Relaxed surfaces of UTiO5 (C2/c)

Miller indices refer to the conventional cell with roughly a = 8.6 Å, b = 6.3 Å, c = 7.4 Å, beta = 115.3°. A slab's termination, or an adsorbate's site, needn't be the most stable one. Unless it was free, the lattice is the bulk crystal's, which may come from another functional.

A (100) slab (30 O, 6 Ti and 6 U atoms), relaxed in r2SCAN+rVV10:
42
Lattice="6.3015 0 0 0 7.3568 0 0 0 26.9609" pbc="T T F"
O 5.967 1.896 7.763
O 0.335 5.575 7.763
O 1.295 0.34 9.437
O 3.558 1.908 9.405
O 5.006 4.018 9.437
O 2.744 5.587 9.405
U 5.995 1.901 9.531
U 0.307 5.58 9.531
O 1.322 3.462 9.561
O 4.979 7.141 9.561
Ti 3.132 0.087 9.706
Ti 3.17 3.766 9.706
O 6.084 1.893 11.465
O 0.217 5.572 11.465
O 2.931 0.116 11.585
O 3.37 3.794 11.585
O 1.91 2.235 13.379
O 4.391 5.913 13.379
O 0.531 0.09 13.48
U 2.844 0.09 13.48
Ti 0 1.929 13.48
U 3.457 3.768 13.48
O 5.771 3.768 13.48
Ti 0 5.608 13.48
O 4.391 1.624 13.582
O 1.91 5.302 13.582
O 2.931 0.064 15.375
O 3.37 3.743 15.375
O 0.217 1.965 15.496
O 6.084 5.644 15.496
Ti 3.132 0.093 17.255
Ti 3.17 3.771 17.255
O 4.979 0.396 17.4
U 0.307 1.957 17.43
O 1.322 4.074 17.4
U 5.995 5.636 17.43
O 5.006 3.519 17.524
O 1.295 7.197 17.524
O 2.744 1.95 17.556
O 3.558 5.629 17.556
O 0.335 1.962 19.198
O 5.967 5.641 19.198

A (010) slab (40 O, 8 Ti and 8 U atoms), relaxed in r2SCAN+rVV10:
56
Lattice="7.3568 0 0 -3.6184 7.7802 0 0 0 27.3979" pbc="T T F"
O 0.045 0.026 7.734
O 0.015 7.754 7.734
U 5.518 0 8.605
O 5.415 2.024 8.573
O 0.03 3.89 8.563
O 2.002 5.756 8.573
U 1.839 0 9.015
O 1.907 1.877 8.983
O -1.847 5.903 8.983
Ti -1.714 3.789 9.145
Ti 1.774 3.991 9.145
O 3.708 3.89 9.529
O 7.003 0.161 10.204
O 0.414 7.62 10.204
O -1.493 3.746 10.919
O 1.553 4.034 10.919
O 1.839 0 11.503
O 3.702 2.001 11.885
U 3.708 3.89 11.857
O 3.715 5.779 11.885
Ti 0.03 0.002 12.023
Ti 0.03 7.779 12.023
O 0.074 2.022 12.411
O -0.014 5.759 12.411
O 5.518 0 12.553
U 0.03 3.89 12.581
O 2.175 3.788 13.429
O 5.242 3.992 13.429
O 3.372 0.102 13.969
O -3.312 7.678 13.969
U 5.518 0 14.817
O 0.03 3.89 14.844
O 5.474 1.869 14.987
O 1.943 5.912 14.987
Ti 1.899 3.892 15.375
Ti 5.518 3.889 15.375
U 1.839 0 15.541
O 1.846 1.889 15.512
O -1.786 5.891 15.512
O 3.708 3.89 15.895
O 7.04 0.144 16.478
O 0.376 7.636 16.478
O -1.456 3.73 17.194
O 1.516 4.051 17.194
O 1.839 0 17.868
Ti 7.261 0.101 18.253
Ti 0.155 7.679 18.253
O 3.64 2.013 18.415
U 3.708 3.89 18.383
O 3.776 5.767 18.415
O 5.518 0 18.835
O 0.133 1.866 18.825
U 0.03 3.89 18.793
O -0.073 5.914 18.825
O 1.914 3.916 19.664
O 5.503 3.864 19.664

A (11-2) slab (40 O, 8 Ti and 8 U atoms), relaxed in r2SCAN+rVV10:
56
Lattice="5.3229 0 0 -0.6853 10.6652 0 0 0 27.6335" pbc="T T F"
O 4.161 4.501 7.765
O 2.12 2.131 7.916
O 1.385 7.454 8.475
Ti 3.121 3.425 8.808
O 4.022 7.226 8.845
O 1.554 4.632 8.881
U 0.062 5.842 8.943
O 4.781 2.097 9.049
O 1.493 10.199 8.956
U 0.904 0.923 9.177
Ti 2.662 8.553 9.22
O 4.051 9.926 9.673
O 4.094 4.5 10.258
O 2.275 2.393 10.372
O 2.435 8.318 10.938
O 0.543 6.189 11.056
O 0.628 0.77 11.449
U 3.883 9.835 12.04
O 3.224 0.464 12.112
Ti 1.917 2.059 12.119
O -0.052 8.583 12.064
O 0.579 3.523 12.316
U 4.523 4.829 12.347
O 3.079 6.061 12.362
Ti 1.492 7.267 12.37
O 3.196 3.207 12.919
O 2.451 8.463 13.462
O 0.571 6.329 13.61
O 1.566 1.596 14.024
O 4.323 10.128 14.172
O 4.264 4.719 14.714
Ti 0.645 0.659 15.264
O 4.381 1.865 15.272
U 2.937 3.097 15.287
O 1.558 4.403 15.318
Ti 0.22 5.867 15.514
O 4.236 7.461 15.522
U 2.892 8.756 15.593
O 1.504 10.008 15.569
O 1.509 7.155 16.184
O 1.594 1.736 16.578
O 4.34 10.273 16.695
O -0.138 5.533 17.262
O 3.366 3.426 17.376
O 2.724 8.664 17.961
Ti 4.113 10.038 18.413
U 1.233 7.003 18.457
O 2.679 5.829 18.584
U 2.075 2.083 18.69
O -0.041 8.392 18.678
O 3.438 0.7 18.789
O 0.583 3.293 18.752
Ti 4.339 4.501 18.825
O 0.752 0.472 19.159
O 0.017 5.795 19.717
O 3.299 3.425 19.869

A (100) slab (50 O, 10 Ti and 10 U atoms), relaxed in r2SCAN+rVV10 with the first 22 atoms held:
70
Lattice="6.3015 0 0 0 7.3568 0 0 0 34.7411" pbc="T T F"
O 4.414 1.634 13.59
O 1.888 5.312 13.59
O 2.914 0.074 15.361
O 3.387 3.752 15.361
O 0.237 1.976 15.49
O 6.065 5.654 15.49
O 5.039 0.415 17.261
O 1.263 4.094 17.261
Ti 3.151 0.12 17.371
U 0.299 1.959 17.371
O 2.661 1.959 17.371
Ti 3.151 3.799 17.371
O 3.64 5.638 17.371
U 6.003 5.638 17.371
O 5.039 3.503 17.48
O 1.263 7.182 17.48
O 0.237 1.943 19.251
O 6.065 5.621 19.251
O 3.387 0.167 19.38
O 2.914 3.845 19.38
O 4.414 2.285 21.151
O 1.888 5.963 21.151
O 5.945 1.9 7.692
O 0.357 5.579 7.692
O 1.302 0.35 9.383
O 3.568 1.915 9.432
O 5 4.029 9.383
O 2.733 5.593 9.432
U 5.991 1.905 9.46
O 1.322 3.466 9.503
U 0.311 5.583 9.46
O 4.98 7.144 9.503
Ti 3.13 0.091 9.733
Ti 3.171 3.769 9.733
O 6.088 1.898 11.408
O 0.213 5.576 11.408
O 2.928 0.121 11.595
O 3.373 3.799 11.595
O 0.508 0.096 13.448
Ti 6.297 1.931 13.36
O 1.903 2.234 13.376
O 5.794 3.774 13.448
Ti 0.004 5.61 13.36
O 4.398 5.912 13.376
U 2.846 0.099 13.507
U 3.455 3.777 13.507
U 3.455 0.142 21.234
U 2.846 3.82 21.234
O 5.794 0.145 21.293
O 0.508 3.823 21.293
O 1.903 1.685 21.365
Ti 6.297 1.988 21.382
O 4.398 5.363 21.365
Ti 0.004 5.666 21.382
O 3.373 0.12 23.146
O 2.928 3.798 23.146
O 6.088 2.021 23.333
O 0.213 5.699 23.333
Ti 3.171 0.15 25.008
Ti 3.13 3.828 25.008
O 1.322 0.453 25.238
O 4.98 4.131 25.238
O 3.568 2.004 25.31
U 5.991 2.014 25.281
U 0.311 5.692 25.281
O 2.733 5.682 25.31
O 1.302 3.569 25.358
O 5 7.247 25.358
O 5.945 2.018 27.049
O 0.357 5.697 27.049
